Relaxed structures from a DFT study of the etch step (*Ge)(*GeH)(*Si)SiH + HF(g) → (*Ge)(*Si)SiHF + *GeH2 (HF breaking the Si-Ge dimer bond) on Si0.5Ge0.5(100)-(2×1), with one H on each dimer atom

They can include metastable forms and reference structures, such as a clean host or a free molecule. Learned potentials proposed many of the starting structures, and made any amorphous part.

A slab (FGe28H25Si28), relaxed in r2SCAN+rVV10 with the first 32 atoms held:
82
Lattice="11.0667 0 0 0 11.0667 0 0 0 25" pbc="T T F"
H 3.598 0.842 6.015
H 9.121 0.841 6.005
H 4.704 1.916 6.021
H 10.257 1.954 6.036
H 0.807 3.582 6.037
H 6.372 3.599 6.016
H 1.93 4.685 6.029
H 7.483 4.721 6.046
H 9.133 6.326 6.044
H 3.584 6.371 6
H 4.724 7.489 6.036
H 10.237 7.505 6.044
H 0.831 9.102 6.049
H 6.342 9.119 6.042
H 1.928 10.234 6.016
H 7.467 10.225 6.018
Ge 2.767 0 6.959
Ge 8.3 0 6.959
Si 0 2.767 6.959
Ge 5.533 2.767 6.959
Ge 2.767 5.533 6.959
Si 8.3 5.533 6.959
Si 0 8.3 6.959
Si 5.533 8.3 6.959
Si 1.383 1.383 8.343
Ge 6.917 1.383 8.343
Si 4.15 4.15 8.343
Ge 9.683 4.15 8.343
Si 1.383 6.917 8.343
Si 6.917 6.917 8.343
Ge 4.15 9.683 8.343
Ge 9.683 9.683 8.343
Si 2.724 2.807 9.674
Si 0.049 5.513 9.702
Ge 5.534 5.534 9.722
Ge 2.754 8.278 9.742
Si 8.258 8.303 9.688
Si 5.55 11.046 9.714
Ge 11.064 0.047 9.76
Ge 8.333 2.741 9.787
Ge 4.116 1.382 10.982
Ge 9.664 6.901 10.986
Si 1.366 4.127 11.134
Si 6.936 4.165 11.062
Si 1.395 9.702 11.054
Si 9.715 1.399 11.23
Ge 4.165 6.92 11.222
Ge 6.905 9.665 11.17
Ge 5.533 2.774 12.359
Si 8.279 5.549 12.362
Ge 11.051 8.326 12.359
Si 2.768 11.056 12.355
Si 0.037 2.764 12.582
Ge 2.727 5.493 12.61
Si 5.54 8.305 12.646
Ge 8.345 11.052 12.634
Si 1.458 1.285 13.822
Si 4.078 9.774 13.838
Ge 6.817 1.421 13.923
Ge 4.221 4.075 13.938
Ge 9.642 4.249 13.854
Si 6.995 6.843 13.856
Ge 1.282 6.985 13.92
Si 9.78 9.6 13.915
Si 4.985 0.456 15.114
Ge 3.255 2.181 15.143
Ge 7.76 3.326 15.119
Si 6.049 5.083 15.109
Si 10.532 6.057 15.149
Ge 8.803 7.782 15.142
Ge 2.262 8.872 15.121
Si 0.509 10.588 15.07
H 5.344 0.045 16.503
H 5.703 5.467 16.507
H 10.908 5.651 16.531
H 0.166 11.002 16.462
H 2.83 2.527 16.579
H 8.163 2.978 16.582
H 8.378 8.17 16.562
H 2.662 8.53 16.565
H 8.282 4.511 17.487
F 8.37 5.396 17.762

A slab (FGe28H25Si28), relaxed in r2SCAN+rVV10 with the first 32 atoms held:
82
Lattice="11.0667 0 0 0 11.0667 0 0 0 25" pbc="T T F"
H 3.598 0.842 6.015
H 9.121 0.841 6.005
H 4.704 1.916 6.021
H 10.257 1.954 6.036
H 0.807 3.582 6.037
H 6.372 3.599 6.016
H 1.93 4.685 6.029
H 7.483 4.721 6.046
H 9.133 6.326 6.044
H 3.584 6.371 6
H 4.724 7.489 6.036
H 10.237 7.505 6.044
H 0.831 9.102 6.049
H 6.342 9.119 6.042
H 1.928 10.234 6.016
H 7.467 10.225 6.018
Ge 2.767 0 6.959
Ge 8.3 0 6.959
Si 0 2.767 6.959
Ge 5.533 2.767 6.959
Ge 2.767 5.533 6.959
Si 8.3 5.533 6.959
Si 0 8.3 6.959
Si 5.533 8.3 6.959
Si 1.383 1.383 8.343
Ge 6.917 1.383 8.343
Si 4.15 4.15 8.343
Ge 9.683 4.15 8.343
Si 1.383 6.917 8.343
Si 6.917 6.917 8.343
Ge 4.15 9.683 8.343
Ge 9.683 9.683 8.343
Si 2.725 2.807 9.674
Si 0.051 5.512 9.702
Ge 5.534 5.533 9.722
Ge 2.754 8.278 9.742
Si 8.258 8.303 9.687
Si 5.549 11.048 9.714
Ge 11.064 0.046 9.76
Ge 8.332 2.741 9.787
Ge 4.117 1.383 10.984
Ge 9.667 6.901 10.983
Si 1.369 4.128 11.135
Si 6.932 4.161 11.062
Si 1.396 9.702 11.055
Si 9.715 1.399 11.23
Ge 4.163 6.918 11.222
Ge 6.906 9.668 11.168
Ge 5.53 2.775 12.367
Si 8.28 5.546 12.354
Ge 11.053 8.325 12.36
Si 2.768 11.057 12.355
Si 0.043 2.76 12.579
Ge 2.73 5.489 12.617
Si 5.537 8.309 12.638
Ge 8.341 11.058 12.636
Si 1.466 1.289 13.826
Ge 9.65 4.249 13.844
Si 6.99 6.843 13.839
Si 4.083 9.78 13.834
Ge 6.817 1.427 13.933
Ge 1.289 6.99 13.924
Si 9.783 9.608 13.912
Ge 4.219 4.07 13.956
Si 4.988 0.451 15.127
Ge 7.772 3.338 15.114
Si 6.057 5.089 15.106
Si 10.528 6.06 15.136
Ge 8.797 7.785 15.12
Ge 2.269 8.878 15.121
Si 0.513 10.592 15.07
Ge 3.258 2.174 15.166
H 5.347 0.006 16.503
H 5.743 5.493 16.506
H 10.865 5.655 16.532
H 8.37 8.154 16.548
H 0.168 11 16.464
H 2.817 2.519 16.593
H 8.167 3.003 16.583
H 2.667 8.535 16.565
H 6.597 2.777 17.426
F 5.697 2.649 17.624

A slab (FGe28H25Si28), relaxed in r2SCAN+rVV10 with the first 32 atoms held:
82
Lattice="11.0667 0 0 0 11.0667 0 0 0 25" pbc="T T F"
H 3.598 0.842 6.015
H 9.121 0.841 6.006
H 4.704 1.916 6.021
H 10.257 1.954 6.036
H 0.807 3.582 6.037
H 6.372 3.599 6.017
H 1.93 4.685 6.029
H 7.483 4.721 6.046
H 9.133 6.326 6.044
H 3.584 6.371 6
H 4.724 7.488 6.036
H 10.237 7.505 6.044
H 0.831 9.102 6.049
H 6.342 9.119 6.042
H 1.928 10.234 6.017
H 7.467 10.225 6.018
Ge 2.767 0 6.959
Ge 8.3 0 6.959
Si 0 2.767 6.959
Ge 5.533 2.767 6.959
Ge 2.767 5.533 6.959
Si 8.3 5.533 6.959
Si 0 8.3 6.959
Si 5.533 8.3 6.959
Si 1.383 1.383 8.343
Ge 6.917 1.383 8.343
Si 4.15 4.15 8.343
Ge 9.683 4.15 8.343
Si 1.383 6.917 8.343
Si 6.917 6.917 8.343
Ge 4.15 9.683 8.343
Ge 9.683 9.683 8.343
Si 2.744 2.799 9.675
Si 0.034 5.518 9.704
Ge 5.529 5.538 9.722
Ge 2.751 8.281 9.739
Si 8.266 8.282 9.689
Si 5.543 11.064 9.713
Ge 11.062 0.047 9.759
Ge 8.335 2.738 9.788
Ge 4.149 1.412 11.031
Ge 9.641 6.872 11.033
Si 1.369 4.125 11.094
Si 6.934 4.166 11.055
Si 1.395 9.706 11.053
Ge 6.907 9.665 11.12
Si 9.716 1.396 11.233
Ge 4.156 6.924 11.221
Si 2.77 -0.001 12.355
Ge 5.584 2.818 12.433
Si 8.238 5.5 12.423
Ge 11.05 8.324 12.36
Si 0.062 2.777 12.55
Ge 2.702 5.482 12.584
Si 5.541 8.342 12.602
Ge 8.325 11.026 12.599
Si 1.459 1.295 13.816
Si 6.963 6.891 13.841
Si 4.08 9.783 13.829
Ge 6.86 1.394 13.939
Ge 9.666 4.205 13.863
Ge 1.282 6.983 13.917
Si 9.776 9.609 13.902
Ge 4.189 4.101 13.953
Si 4.995 0.457 15.113
Si 10.523 6.049 15.135
Ge 8.799 7.789 15.126
Ge 2.261 8.878 15.107
Si 0.509 10.592 15.057
Ge 3.255 2.181 15.152
Si 5.425 5.729 15.191
Ge 8.436 2.659 15.282
H 4.445 6.727 15.709
H 9.47 1.644 15.794
H 5.334 0.039 16.505
H 7.82 3.34 16.499
F 6.124 5.091 16.492
H 10.866 5.667 16.536
H 0.18 10.987 16.458
H 2.825 2.514 16.588
H 8.384 8.164 16.556
H 2.654 8.544 16.554
